Relaxed structures: P42/mnm GeO2(100) on P212121 Ag2SiO3(001)

5 cells of GeO2(100) on 2 of Ag2SiO3(001), with [010] along [100]; the film is strained by +3.4% and −2.6% in the plane and −0.4% along its normal. The learned potential PET-MAD placed the film on the substrate, for up to three pairs of terminations. DFT then relaxed up to 6 Å on each side of the interface, with the rest of the substrate held and the rest of the film rigid, and the same atoms of each slab alone.

The strained slab of P42/mnm GeO2(100) alone (40 Ge and 80 O atoms), relaxed in r2SCAN+rVV10:
120
Lattice="4.551 0 0 0 13.9951 0 0 0 30.72" pbc="T T F"
O 1.345 2.454 6.725
O 1.343 5.254 6.725
O 1.344 8.053 6.725
O 1.345 10.853 6.725
O 1.345 13.65 6.726
Ge 1.855 1.055 7.717
Ge 1.853 3.854 7.717
Ge 1.854 6.653 7.718
Ge 1.854 9.454 7.717
Ge 1.856 12.252 7.718
O 2.927 2.456 8.508
O 2.925 5.252 8.509
O 2.926 8.053 8.507
O 2.929 10.852 8.507
O 2.928 13.652 8.509
O 0.564 1.055 9.039
O 0.561 3.856 9.037
O 0.563 6.656 9.038
O 0.562 9.453 9.036
O 0.564 12.251 9.039
Ge 4.208 2.456 9.885
Ge 4.208 5.257 9.885
Ge 4.207 8.055 9.884
Ge 4.208 10.852 9.885
Ge 4.208 13.651 9.886
O 3.373 1.056 10.768
O 3.373 3.856 10.767
O 3.371 6.656 10.768
O 3.372 9.453 10.769
O 3.373 12.251 10.769
O 1.098 2.457 11.19
O 1.098 5.256 11.189
O 1.099 8.055 11.187
O 1.1 10.855 11.188
O 1.1 13.654 11.188
Ge 1.937 1.057 12.073
Ge 1.937 3.856 12.073
Ge 1.937 6.655 12.073
Ge 1.937 9.454 12.073
Ge 1.937 12.253 12.073
O 2.776 2.459 12.963
O 2.776 5.258 12.963
O 2.776 8.057 12.963
O 2.776 10.856 12.963
O 2.776 13.655 12.963
O 0.5 1.061 13.375
O 0.5 3.86 13.375
O 0.5 6.659 13.375
O 0.5 9.458 13.375
O 0.5 12.257 13.375
Ge 4.213 2.456 14.265
Ge 4.213 5.255 14.265
Ge 4.213 8.054 14.265
Ge 4.213 10.853 14.265
Ge 4.213 13.652 14.265
O 3.376 1.055 15.155
O 3.376 3.854 15.155
O 3.376 6.653 15.155
O 3.376 9.452 15.155
O 3.376 12.251 15.155
O 1.099 2.454 15.567
O 1.099 5.254 15.567
O 1.099 8.053 15.567
O 1.099 10.851 15.567
O 1.099 13.65 15.567
Ge 1.937 1.057 16.456
Ge 1.937 3.856 16.456
Ge 1.937 6.655 16.456
Ge 1.937 9.454 16.456
Ge 1.937 12.253 16.456
O 2.776 2.459 17.346
O 2.776 5.258 17.346
O 2.776 8.057 17.346
O 2.776 10.856 17.346
O 2.776 13.655 17.346
O 0.5 1.061 17.758
O 0.5 3.86 17.758
O 0.5 6.659 17.758
O 0.5 9.458 17.758
O 0.5 12.257 17.758
Ge 4.213 2.456 18.648
Ge 4.213 5.255 18.648
Ge 4.213 8.054 18.648
Ge 4.213 10.853 18.648
Ge 4.213 13.652 18.648
O 3.378 1.057 19.534
O 3.378 3.856 19.534
O 3.378 6.655 19.534
O 3.378 9.454 19.534
O 3.378 12.253 19.534
O 1.103 2.457 19.959
O 1.103 5.256 19.959
O 1.103 8.055 19.959
O 1.103 10.854 19.959
O 1.103 13.653 19.959
Ge 1.937 1.057 20.841
Ge 1.937 3.856 20.841
Ge 1.937 6.655 20.841
Ge 1.937 9.454 20.841
Ge 1.937 12.253 20.841
O 2.846 2.457 21.689
O 2.846 5.256 21.689
O 2.846 8.055 21.689
O 2.846 10.854 21.689
O 2.846 13.653 21.689
O 0.657 1.058 22.222
O 0.657 3.857 22.222
O 0.657 6.656 22.222
O 0.657 9.455 22.222
O 0.657 12.254 22.222
Ge 4.139 2.456 23.013
Ge 4.139 5.255 23.013
Ge 4.139 8.054 23.013
Ge 4.139 10.853 23.013
Ge 4.139 13.652 23.013
O 3.635 1.056 24.011
O 3.635 3.856 24.011
O 3.635 6.654 24.011
O 3.635 9.454 24.011
O 3.635 12.253 24.011
